Relaxed structures from a DFT study of one Mo atom on free-standing monolayer 1T-TiS2 with one S vacancy in the upper face

They can include metastable forms and reference structures, such as a clean host or a free molecule. Learned potentials proposed many of the starting structures, and made any amorphous part.

A slab (MoS31Ti16, net moment 4 μB), relaxed in r2SCAN+rVV10:
48
Lattice="13.645 0 0 -6.8225 11.8169 0 0 0 17" pbc="T T F"
S 0.095 2.115 6.832
S 5.16 10.63 6.913
S 10.112 2.117 7.08
S 6.791 7.648 7.09
S -5.118 10.789 7.061
S 3.537 2.047 7.187
S 8.429 4.924 7.231
S -1.75 4.978 7.18
S -3.394 7.865 7.182
S 0.036 7.894 7.248
S -1.631 10.873 7.236
S 6.845 1.987 7.308
S 1.723 4.933 7.302
S 5.072 4.865 7.331
S 3.422 7.808 7.25
S 1.768 10.872 7.27
Ti 11.979 0.926 7.832
Ti 1.779 0.992 8.234
Ti 6.842 9.535 8.259
Ti -0.117 3.882 8.538
Ti -3.38 9.83 8.542
Ti 8.635 1.092 8.65
Ti 10.174 4.108 8.6
Ti 8.566 6.85 8.636
Ti -1.665 6.961 8.631
Ti 3.464 9.749 8.551
Ti 0.079 9.9 8.646
Ti 5.167 0.965 8.732
Ti 3.33 3.875 8.746
Ti 1.655 6.836 8.692
Ti 5.051 6.762 8.74
Ti 6.788 3.933 8.758
S 10.761 0.158 9.816
S 3.254 0.008 9.896
S 5.248 8.933 9.923
S 8.459 8.954 9.898
S 1.457 2.659 10.004
S -1.717 8.912 10.016
S 1.801 8.929 10.037
S 6.903 0.016 10.073
Mo -0.647 1.298 10.133
S 5.08 2.906 10.142
S 8.585 2.955 10.091
S -0.027 5.913 10.051
S 3.361 5.885 10.142
S 6.831 5.915 10.112
S -3.402 5.99 10.065
S -1.764 3.282 10.168

A slab (MoS31Ti16, net moment 5 μB), relaxed in r2SCAN+rVV10:
48
Lattice="13.645 0 0 -6.8225 11.8169 0 0 0 17" pbc="T T F"
S -5.039 10.701 6.832
S -0.204 2.06 6.891
S 5.08 10.882 7.043
S 3.606 2.027 7.062
S 10.047 2.134 7.069
S 6.871 2.078 7.213
S -1.775 4.976 7.227
S 3.409 7.82 7.213
S 6.824 7.757 7.162
S -0.006 7.864 7.228
S -1.638 10.868 7.17
S 1.682 10.851 7.162
S 1.709 4.874 7.251
S 5.122 4.922 7.291
S 8.496 5.014 7.307
S -3.412 7.888 7.284
Ti 1.634 1.013 7.803
Ti 11.656 1.149 8.24
Ti 6.788 9.795 8.216
Ti -0.119 3.969 8.527
Ti 3.377 9.856 8.515
Ti -3.4 10.004 8.536
Ti 5.286 0.98 8.592
Ti 8.468 1.002 8.622
Ti 3.448 3.826 8.629
Ti 1.7 6.833 8.62
Ti 0.035 9.81 8.615
Ti 6.831 3.992 8.743
Ti 10.152 4.085 8.716
Ti 5.067 6.887 8.714
Ti -1.736 6.994 8.675
Ti 8.512 7.002 8.72
S 1.578 2.447 9.789
S 10.345 0.04 9.881
S 11.932 2.833 9.903
S 5.196 9.017 9.876
S 0.008 5.817 10.016
S -1.688 8.906 10.038
S 1.753 8.871 9.995
S -5.254 9.257 9.986
S 0.068 11.789 10.049
S 5.087 2.933 10.075
S 8.529 2.968 10.095
S 3.383 5.858 10.051
S -3.409 5.986 10.121
S 6.8 5.991 10.121
Mo -5.372 11.766 10.109
S -3.093 11.73 10.168

A slab (MoS31Ti16, net moment 1 μB), relaxed in r2SCAN+rVV10:
48
Lattice="13.645 0 0 -6.8225 11.8169 0 0 0 17" pbc="T T F"
S -0.063 2.05 6.794
S 3.582 2.051 6.987
S 1.73 4.974 7.049
S 6.844 7.66 7.049
S -5.146 10.725 6.96
S 5.131 10.77 7.02
S 10.123 2.03 7.14
S 3.406 7.841 7.112
S 6.834 1.957 7.249
S -1.776 4.947 7.172
S 5.217 4.904 7.152
S -3.444 7.827 7.216
S -0.055 7.902 7.166
S -1.761 10.846 7.24
S 1.65 10.844 7.184
S 8.556 4.859 7.27
Ti 1.717 1.017 7.976
Ti 11.904 0.972 8.206
Ti 6.815 9.549 8.223
Ti 0.003 3.932 8.362
Ti 3.456 3.976 8.439
Ti 1.659 6.904 8.502
Ti 3.367 9.817 8.491
Ti 5.127 1.054 8.6
Ti 5.055 6.825 8.575
Ti -1.692 6.867 8.605
Ti -3.467 9.802 8.568
Ti -0.053 9.865 8.616
Ti 8.526 0.956 8.674
Ti 6.863 3.928 8.717
Ti 10.279 3.856 8.681
Ti 8.597 6.769 8.691
S 1.719 3.014 9.809
S 5.183 8.9 9.838
S 2.882 0.068 9.887
S 0.013 5.84 9.923
S 3.38 5.895 9.936
S 1.717 8.853 9.948
S 8.379 8.9 9.896
S 3.587 11.784 9.867
S -1.482 2.69 9.95
S 5.043 2.945 10.007
S -1.785 8.889 10.004
S -0.058 11.815 10.042
S 8.565 2.892 10.1
S -3.375 5.87 10.08
S 6.789 5.891 10.051
Mo 0.45 1.138 10.206

A slab (MoS31Ti16), relaxed in r2SCAN+rVV10:
48
Lattice="13.645 0 0 -6.8225 11.8169 0 0 0 17" pbc="T T F"
Mo 1.738 1.011 6.515
S 10.086 2.043 7.472
S 3.559 2.054 7.509
S 6.813 7.716 7.474
S 6.809 1.978 7.596
S -1.697 4.934 7.598
S 1.698 4.924 7.615
S 5.118 4.907 7.597
S 8.506 4.913 7.591
S -3.401 7.88 7.609
S -0.003 7.876 7.557
S 3.401 7.862 7.564
S -1.71 10.828 7.615
S 1.685 10.83 7.559
S 5.156 10.856 7.616
S -0.014 1.922 7.676
S -5.166 10.85 7.67
Ti 11.583 1.086 8.808
Ti 6.732 9.491 8.809
Ti 3.396 9.847 8.95
Ti 8.425 0.988 9.017
Ti 1.994 1.155 9.03
Ti 10.19 4.01 9.03
Ti 5.071 6.797 9.019
Ti 8.564 6.807 9.035
Ti -1.711 6.893 8.983
Ti 1.699 6.963 8.962
Ti 0.051 9.822 8.972
Ti 5.257 0.922 9.097
Ti 6.823 3.925 9.069
Ti 0 4.086 9.072
Ti 3.429 4.092 9.093
Ti -3.285 9.782 9.076
S 11.959 2.856 10.32
S 8.449 8.938 10.317
S 10.257 0.009 10.368
S 1.696 2.985 10.448
S 5.104 2.95 10.421
S 8.523 2.955 10.443
S 6.821 5.907 10.44
S -0.001 5.95 10.446
S -1.677 8.851 10.45
S 1.723 8.879 10.408
S 5.132 8.885 10.363
S -3.388 5.929 10.459
S 3.381 5.98 10.477
S -3.395 11.8 10.451
S 0.043 11.761 10.485

A slab (MoS31Ti16), relaxed in r2SCAN+rVV10:
48
Lattice="13.645 0 0 -6.8225 11.8169 0 0 0 17" pbc="T T F"
Mo 8.549 8.809 6.619
S 6.665 7.657 7.207
S 10.111 2.048 7.35
S -3.218 7.781 7.346
S -5.166 10.981 7.324
S 3.534 2.065 7.369
S 8.536 4.905 7.425
S -1.669 10.818 7.428
S 6.816 2.002 7.451
S -1.674 4.924 7.523
S 1.706 4.93 7.527
S 5.101 4.905 7.487
S 0.017 7.844 7.516
S 3.379 7.864 7.502
S 1.692 10.803 7.479
S 5.161 10.871 7.509
S -0.002 1.899 7.583
Ti 6.873 9.568 8.558
Ti 11.631 1.128 8.669
Ti 2.003 1.177 8.714
Ti 8.538 6.945 8.705
Ti -3.482 9.827 8.712
Ti 5.202 0.964 8.883
Ti 8.416 0.969 8.875
Ti -0.016 3.896 8.902
Ti 6.81 3.946 8.937
Ti 3.45 4.021 8.931
Ti 10.188 4.049 8.921
Ti 1.708 6.912 8.907
Ti -0.023 9.827 8.908
Ti 3.397 9.852 8.898
Ti 5.058 6.839 8.963
Ti -1.622 6.869 9.019
S 10.27 0.037 10.246
S 6.863 5.942 10.244
S 5.211 8.885 10.191
S 8.467 8.895 10.194
S -3.476 11.8 10.191
S 1.737 2.888 10.28
S 5.139 2.946 10.309
S 11.894 2.89 10.252
S 8.518 2.961 10.288
S 10.18 5.954 10.28
S -1.769 8.891 10.267
S 1.722 8.877 10.321
S -0.014 11.782 10.333
S 0.008 5.884 10.369
S 3.413 5.919 10.381

A slab (MoS31Ti16, net moment 3 μB), relaxed in r2SCAN+rVV10:
48
Lattice="13.645 0 0 -6.8225 11.8169 0 0 0 17" pbc="T T F"
Mo -6.82 11.814 6.737
S 0.002 2.218 7.145
S -4.896 10.706 7.141
S 4.901 10.706 7.143
S 3.506 2.023 7.223
S 10.138 2.025 7.222
S 6.823 7.769 7.221
S 6.821 1.968 7.38
S 5.12 4.922 7.38
S 8.529 4.926 7.38
S -1.717 4.976 7.393
S 1.716 4.975 7.393
S -3.374 7.844 7.397
S 3.372 7.844 7.393
S -0.003 7.88 7.425
S -1.657 10.817 7.397
S 1.655 10.816 7.394
Ti 1.85 1.069 8.448
Ti 11.794 1.069 8.444
Ti 6.822 9.681 8.447
Ti 5.158 0.971 8.808
Ti 8.484 0.969 8.802
Ti 6.827 3.937 8.814
Ti -0.002 4.017 8.82
Ti 3.421 3.984 8.803
Ti 10.225 3.985 8.802
Ti -1.71 6.899 8.822
Ti 1.698 6.897 8.815
Ti 5.084 6.861 8.803
Ti 8.561 6.865 8.808
Ti -3.353 9.815 8.829
Ti -0.008 9.849 8.823
Ti 3.341 9.809 8.822
S 3.29 0.053 10.078
S 10.349 0.053 10.069
S 1.688 2.833 10.072
S 11.951 2.829 10.069
S 5.214 8.939 10.071
S 8.421 8.941 10.077
S 6.817 0.023 10.241
S 5.103 2.952 10.195
S 8.533 2.951 10.198
S 3.421 5.903 10.235
S 6.817 5.922 10.195
S 10.211 5.902 10.24
S -0.003 5.888 10.256
S -1.73 8.877 10.263
S 1.721 8.875 10.257

A slab (MoS31Ti16), relaxed in r2SCAN+rVV10:
48
Lattice="13.645 0 0 -6.8225 11.8169 0 0 0 17" pbc="T T F"
S 5.169 10.501 6.68
S 9.921 2.261 6.801
S 6.833 7.596 6.968
S 6.775 2.049 7.134
S 3.524 2.068 7.078
S 3.41 7.757 7.086
S -3.391 7.852 7.116
S 0.021 7.886 7.135
S -5.13 10.863 7.066
S -1.659 10.871 7.111
S 1.759 10.89 7.089
S -1.703 4.933 7.171
S 1.695 4.902 7.241
S 5.108 4.856 7.209
S 8.48 4.937 7.207
S -0.078 1.897 7.31
Ti 11.489 0.78 7.491
Ti 6.834 9.483 8.101
Ti 1.977 1.051 8.322
Ti 3.431 9.682 8.351
Ti 8.422 1.093 8.474
Ti -1.698 7.007 8.545
Ti -3.418 9.869 8.473
Ti 0.05 9.897 8.499
Ti 5.2 0.988 8.591
Ti 10.293 3.91 8.551
Ti 3.452 3.988 8.64
Ti 1.648 6.837 8.584
Ti 5.068 6.789 8.596
Ti 8.615 6.793 8.604
Ti -0.099 4.043 8.653
Ti 6.828 3.967 8.694
Mo -0.86 1.547 9.544
S 10.704 0.218 9.595
S 8.429 8.937 9.79
S 5.224 8.96 9.754
S -1.692 8.932 9.922
S 1.814 8.955 9.886
S -3.462 11.793 9.898
S 1.436 2.647 10.021
S 5.083 2.937 10.048
S 8.565 2.903 9.982
S 3.379 5.922 10.045
S 6.827 5.921 10.032
S -3.389 5.998 9.998
S 0.002 6.042 10.045
S 0.081 11.804 9.956
S -1.794 3.476 10.32

A slab (MoS31Ti16), relaxed in r2SCAN+rVV10:
48
Lattice="13.645 0 0 -6.8225 11.8169 0 0 0 17" pbc="T T F"
S 0.002 2.399 6.502
S -1.887 5.009 7.111
S 1.887 5.007 7.112
S 3.714 1.993 7.197
S 9.953 1.976 7.231
S 6.828 2.031 7.32
S 5.221 4.996 7.323
S 8.428 4.995 7.319
S -0.001 7.908 7.278
S 6.818 7.87 7.421
S -3.471 7.989 7.429
S 3.468 7.992 7.442
S -1.728 10.78 7.446
S 1.727 10.777 7.457
S -5.354 11.182 7.829
S 5.321 11.202 7.897
Ti -0.004 4.052 8.2
Mo -0.01 1.33 8.401
Ti 3.549 4.041 8.585
Ti 10.1 4.051 8.584
Ti -1.67 6.842 8.638
Ti 1.668 6.839 8.639
Ti 5.381 0.941 8.804
Ti 8.259 0.933 8.812
Ti -0.004 9.8 8.791
Ti 2.606 1.039 8.877
Ti 6.826 3.948 8.85
Ti 5.073 6.853 8.882
Ti 8.568 6.856 8.877
Ti 6.82 9.511 8.931
Ti 11.02 1.06 8.962
Ti -3.244 9.749 9.008
Ti 3.236 9.753 9.029
S -1.472 2.791 9.845
S 1.487 2.762 9.826
S -0.001 5.774 9.952
S -3.317 5.819 10.147
S 3.315 5.813 10.146
S 5.078 2.974 10.151
S 8.578 2.971 10.154
S 6.824 5.88 10.265
S -1.641 8.708 10.254
S 1.624 8.703 10.26
S 5.098 8.849 10.337
S -5.101 8.858 10.33
S -0.012 11.694 10.328
S -3.106 11.716 10.454
S 3.068 11.697 10.498

A slab (MoS31Ti16), relaxed in r2SCAN+rVV10:
48
Lattice="13.645 0 0 -6.8225 11.8169 0 0 0 17" pbc="T T F"
S -0.098 1.253 5.721
Mo -0.054 0.393 7.635
S -5.089 10.682 7.908
S 3.718 2.122 8.014
S 6.833 7.739 8.067
S 5.279 5.018 8.152
S 6.95 2.043 8.282
S 10.205 2.094 8.342
S 8.558 4.995 8.322
S -3.353 7.878 8.293
S 3.36 7.892 8.307
S -1.626 10.836 8.307
S 5.011 10.935 8.333
S -1.773 5.006 8.371
S 0.036 7.904 8.371
S 1.711 10.878 8.353
S 1.621 4.783 8.547
Ti 2.345 0.749 9.096
Ti 6.779 9.566 9.304
S 0.351 1.846 9.419
Ti 3.73 4.129 9.483
Ti 5.329 1.046 9.681
Ti 5.134 6.927 9.682
Ti 8.603 6.896 9.742
Ti -3.235 9.755 9.721
Ti 0.088 9.881 9.739
Ti 8.457 1.022 9.805
Ti 11.652 1.141 9.757
Ti 6.948 4 9.758
Ti 1.783 6.946 9.758
Ti -1.694 7.017 9.794
Ti 3.439 9.895 9.795
Ti 10.141 4.03 9.871
Ti -0.288 4.257 9.863
S 8.426 9.027 10.919
S 3.367 0.092 10.981
S 5.072 3.021 11.048
S 5.24 8.936 11.026
S 3.473 5.877 11.087
S 6.843 5.977 11.113
S 6.829 0.011 11.204
S 10.238 0.026 11.22
S -3.46 6.038 11.229
S 1.743 8.874 11.189
S -1.683 8.96 11.221
S 8.474 2.993 11.254
S 11.852 3.032 11.256
S -0.01 6.007 11.279

A slab (MoS31Ti16, net moment 1 μB), relaxed in r2SCAN+rVV10:
48
Lattice="13.645 0 0 -6.8225 11.8169 0 0 0 17" pbc="T T F"
S 3.623 2.089 6.975
S 10.024 2.089 6.974
S 6.825 7.747 6.984
S -5.1 10.821 7.026
S 5.104 10.824 7.027
S 6.824 2.009 7.107
S 8.498 4.949 7.108
S 5.149 4.951 7.111
S -3.389 7.843 7.103
S 3.393 7.845 7.096
S -0.001 7.873 7.124
S -1.668 10.842 7.113
S 1.666 10.84 7.105
S -1.676 4.918 7.173
S 1.676 4.919 7.168
S -0.001 1.853 7.484
Ti 2.09 0.977 8.213
Ti 11.549 0.977 8.216
Ti 6.823 9.586 8.222
Ti 3.452 3.98 8.502
Ti 10.193 3.973 8.509
Ti -1.695 6.907 8.531
Ti 1.679 6.915 8.519
Ti -3.363 9.808 8.468
Ti 3.353 9.816 8.455
Ti -0.004 9.863 8.531
Ti 5.229 1.024 8.559
Ti 8.418 1.02 8.552
Ti 6.83 3.973 8.592
Ti 5.054 6.838 8.557
Ti 8.585 6.829 8.563
Ti -0.002 4.025 8.656
S 5.193 8.937 9.811
S 8.441 8.939 9.818
Mo 0.001 1.514 9.877
S -1.738 8.886 9.937
S 1.726 8.886 9.931
S -3.475 11.814 9.889
S 3.461 11.811 9.887
S 1.846 2.909 9.96
S 11.796 2.905 9.967
S 5.126 2.967 9.962
S 8.504 2.962 9.967
S -3.419 5.936 9.971
S 3.411 5.937 9.96
S 6.817 5.935 9.96
S -0.002 5.952 10.026
S -0.007 11.797 9.996

A slab (MoS31Ti16, net moment 3 μB), relaxed in r2SCAN+rVV10:
48
Lattice="13.645 0 0 -6.8225 11.8169 0 0 0 17" pbc="T T F"
S 9.521 2.378 6.692
Ti 11.467 1.258 6.847
S 3.514 2.038 7.348
S -1.631 4.871 7.329
S 6.815 7.753 7.344
S 1.789 10.794 7.332
S 6.712 2.007 7.38
S 1.731 4.913 7.447
S 8.441 4.999 7.378
S -3.401 7.847 7.39
S 0.02 7.867 7.362
S 3.433 7.863 7.448
S -1.673 10.839 7.392
S 0.011 1.895 7.516
S 5.104 4.931 7.451
S -5.145 10.85 7.476
S 5.185 10.86 7.515
Ti 8.706 1.019 8.609
Ti 10.293 3.768 8.607
Ti 2.012 1.103 8.671
Ti 6.873 9.523 8.665
Ti -1.711 6.888 8.759
Ti 1.685 6.903 8.785
Ti -3.4 9.84 8.782
Ti 0.001 9.854 8.761
Ti 5.288 0.972 8.879
Ti 6.844 3.926 8.867
Ti 0.008 3.985 8.856
Ti 3.459 4.012 8.907
Ti 5.077 6.815 8.905
Ti 8.624 6.751 8.876
Ti 3.374 9.816 8.86
Mo 11.819 1.055 9.076
S 8.598 2.915 10.102
S 3.404 0.001 10.191
S 1.697 2.866 10.207
S -3.352 5.832 10.174
S -0.008 5.919 10.222
S -1.681 8.848 10.173
S 1.693 8.864 10.224
S 5.191 8.915 10.206
S 8.522 8.869 10.188
S 0.096 11.804 10.176
S 5.152 2.942 10.275
S -1.754 3.062 10.287
S 3.376 5.929 10.308
S 6.851 5.885 10.273
S 3.295 11.807 10.289

A slab (MoS31Ti16), relaxed in r2SCAN+rVV10:
48
Lattice="13.645 0 0 -6.8225 11.8169 0 0 0 17" pbc="T T F"
S 9.788 2.212 6.619
S -0.258 2.076 6.665
S 1.705 4.897 6.936
S -1.86 5.028 6.901
S 6.747 2.035 6.964
S 5.149 4.969 7.025
S -0.022 7.854 6.982
S 3.456 7.891 7.049
S 1.727 10.754 6.965
S 3.527 1.914 7.103
S 8.38 5.025 7.067
S 6.847 7.829 7.159
S -3.484 7.984 7.242
S -1.777 10.734 7.192
S 5.409 10.902 7.301
Ti 11.332 1.175 7.829
S -5.189 11.229 7.958
Ti -0.155 3.998 8.135
Ti 8.407 0.968 8.309
Ti 10.075 4.02 8.344
Ti 3.475 4.085 8.311
Ti -1.711 6.877 8.439
Ti 1.661 6.878 8.385
Ti 0.056 9.774 8.427
Ti 5.448 0.884 8.467
Ti 3.364 9.817 8.456
Ti 6.78 3.955 8.555
Ti 5.05 6.846 8.569
Mo 0.079 1.077 8.72
Ti 8.568 6.82 8.663
Ti 6.834 9.487 8.651
Ti -3.264 9.789 8.851
Ti 2.73 1.181 9.069
S 11.911 2.719 9.537
S 10.222 0.109 9.644
S -0.028 5.808 9.749
S 1.365 2.825 9.843
S 4.959 2.888 9.843
S 8.505 2.935 9.8
S -3.344 5.806 9.917
S 3.308 5.841 9.878
S 1.761 8.813 9.855
S 0.18 11.731 9.896
S 6.755 5.837 9.994
S -1.548 8.74 10.002
S 5.076 8.872 9.999
S 8.527 8.775 10.127
S -2.879 11.621 10.381

A slab (MoS31Ti16), relaxed in r2SCAN+rVV10:
48
Lattice="13.645 0 0 -6.8225 11.8169 0 0 0 17" pbc="T T F"
S 8.581 4.707 6.629
S -1.527 10.832 6.629
S 3.457 1.936 6.693
S 6.905 1.881 6.707
S 5.13 4.841 6.696
S -0.012 1.889 6.845
S 10.294 1.888 6.817
S -1.67 4.852 6.802
S 1.713 4.878 6.775
S -3.423 7.843 6.817
S 0.044 7.818 6.801
S 3.436 7.865 6.844
S 1.77 10.761 6.811
S 5.03 10.842 6.783
S 6.887 7.921 6.91
S -5.158 10.687 6.916
Ti 8.533 6.516 7.924
Ti -3.115 9.968 7.926
Ti 1.843 0.981 8.038
Ti 5.15 6.718 8.045
Ti 8.564 0.924 8.177
Ti 5.234 0.989 8.167
Ti 6.84 3.776 8.168
Ti 10.326 3.783 8.216
Ti 0.032 3.893 8.185
Ti 3.412 3.899 8.183
Ti 1.72 6.829 8.192
Ti -1.722 6.863 8.2
Ti 0.148 9.786 8.213
Ti 6.536 9.965 8.234
Ti 11.952 0.905 8.362
Ti 3.445 9.81 8.355
S 6.9 5.841 9.497
S 10.166 5.883 9.53
S -1.753 8.87 9.532
S -3.348 11.724 9.496
S 1.772 2.885 9.568
S 5.132 2.903 9.579
S 8.529 2.915 9.597
S 3.466 5.82 9.571
S 0.014 5.856 9.606
S 0 11.773 9.597
S -1.668 2.933 9.689
S 1.708 8.773 9.688
S 0.235 0.009 9.765
S 10.093 0.036 9.761
S 5.192 8.592 9.77
Mo 5.152 10.772 10.371

A slab (MoS31Ti16), relaxed in r2SCAN+rVV10:
48
Lattice="13.645 0 0 -6.8225 11.8169 0 0 0 17" pbc="T T F"
S 9.997 2.237 6.679
S 5.347 10.502 6.739
S 3.456 7.769 6.944
S 1.81 10.891 6.913
S 6.765 1.976 6.999
S 5.155 4.839 6.987
S -1.692 4.904 7.023
S 8.529 4.925 7.036
S 6.881 7.794 7.012
S 0.076 7.85 6.986
S 1.698 4.818 7.113
S -3.315 7.962 7.053
S -1.713 10.804 7.098
S 3.344 1.867 7.204
Ti 11.577 0.801 7.427
S 0.089 1.819 7.381
Ti 3.43 9.709 8.241
Ti 8.435 1.081 8.303
Ti 0.228 9.86 8.345
Ti 3.571 4.012 8.42
Ti -1.644 6.849 8.382
Ti 1.71 6.795 8.396
Ti 5.132 6.795 8.42
Ti 8.61 6.865 8.4
Ti 5.109 0.977 8.512
Ti 10.339 3.883 8.485
Ti 6.924 3.991 8.467
Ti 6.645 9.575 8.521
Ti -0.127 4.011 8.557
Ti -3.041 9.696 8.682
Ti 1.829 1.114 8.912
S 10.631 0.236 9.461
Mo -0.909 1.583 9.545
S -5.04 8.865 9.731
S 8.547 2.902 9.826
S -3.366 5.989 9.814
S 1.838 8.881 9.78
S 0.18 11.814 9.801
S 5.12 2.956 9.884
S 3.415 5.861 9.868
S 6.879 5.886 9.863
S 0.042 6.023 9.895
S -1.459 8.8 9.937
S 5.036 8.781 9.863
S -6.482 11.448 9.964
S -3.24 11.711 9.993
S 1.337 2.884 10.208
S -1.871 3.531 10.321

A slab (MoS31Ti16), relaxed in r2SCAN+rVV10:
48
Lattice="13.645 0 0 -6.8225 11.8169 0 0 0 17" pbc="T T F"
S -0.089 2.683 6.362
S -1.928 5.002 7.445
S 6.836 7.825 7.446
S 3.636 2.04 7.503
S 5.267 5.02 7.475
S -5.206 10.899 7.454
Mo -0.071 0.868 7.6
S 6.918 2.012 7.639
S 1.772 4.854 7.607
S 8.458 4.99 7.596
S -3.383 7.913 7.591
S 0.039 7.884 7.588
S 3.406 7.944 7.609
S 10.182 1.986 7.703
S -1.645 10.813 7.658
S 1.729 10.873 7.686
S 5.094 11.01 7.734
Ti -0.188 3.797 8.507
Ti 2.325 0.806 8.824
Ti 3.709 4.133 8.776
Ti 6.799 9.601 8.769
Ti 10.191 3.975 8.997
Ti -1.622 6.829 8.98
Ti 1.741 6.882 8.987
Ti 8.608 6.872 9.044
Ti 5.11 6.953 8.997
Ti 0.095 9.831 9.025
Ti 5.34 1.012 9.076
Ti 6.934 3.994 9.104
Ti -3.218 9.716 9.084
Ti 3.437 9.89 9.113
Ti 8.44 1.004 9.167
Ti 11.636 1.146 9.318
S 0.458 1.753 9.771
S 0.015 5.698 10.209
S -5.177 8.975 10.317
S 5.059 3.032 10.387
S 3.431 5.867 10.367
S -3.412 6.001 10.446
S 6.844 5.981 10.425
S 5.213 8.929 10.409
S 8.474 3.017 10.534
S 11.766 3.217 10.453
S -1.648 8.789 10.46
S 1.727 8.797 10.458
S -3.283 11.746 10.491
S 0.016 11.742 10.547
S 3.338 11.762 10.638

A slab (S31Ti16), relaxed in r2SCAN+rVV10:
47
Lattice="13.645 0 0 -6.8225 11.8169 0 0 0 17" pbc="T T F"
S -1.674 4.895 7.014
S 1.752 4.891 7.024
S 5.187 4.888 7.005
S 0.035 7.862 7.023
S 3.453 7.855 7.022
S 1.753 10.846 7.001
S 0.124 1.91 7.137
S 3.386 1.901 7.128
S 6.847 1.939 7.054
S 10.304 1.944 7.062
S 8.58 4.923 7.064
S -3.357 7.943 7.138
S 6.861 7.923 7.117
S -1.737 10.775 7.124
S 5.218 10.776 7.114
Ti 8.576 0.966 8.447
Ti -0.006 3.968 8.413
Ti 3.51 3.984 8.434
Ti -1.643 6.805 8.419
Ti 5.112 6.793 8.442
Ti 1.745 6.875 8.38
Ti 0.134 9.839 8.437
Ti 3.356 9.822 8.442
Ti 11.991 0.938 8.499
Ti 5.17 0.962 8.486
Ti 6.878 3.916 8.456
Ti 10.241 3.896 8.49
Ti 8.556 6.896 8.5
Ti 1.773 1.265 8.733
Ti -3.089 9.698 8.733
Ti 6.572 9.662 8.698
S 0.041 5.884 9.844
S -5.079 8.908 9.833
S -6.725 11.757 9.837
S -1.661 2.947 9.865
S 5.171 2.949 9.869
S 8.567 2.932 9.875
S -3.359 5.882 9.865
S 3.42 5.893 9.864
S 6.853 5.874 9.872
S 1.739 8.804 9.87
S -3.398 11.778 9.876
S 0.064 11.799 9.872
S 3.433 11.794 9.873
S 1.741 3.092 9.996
S -1.528 8.753 9.999
S 5.012 8.755 9.998
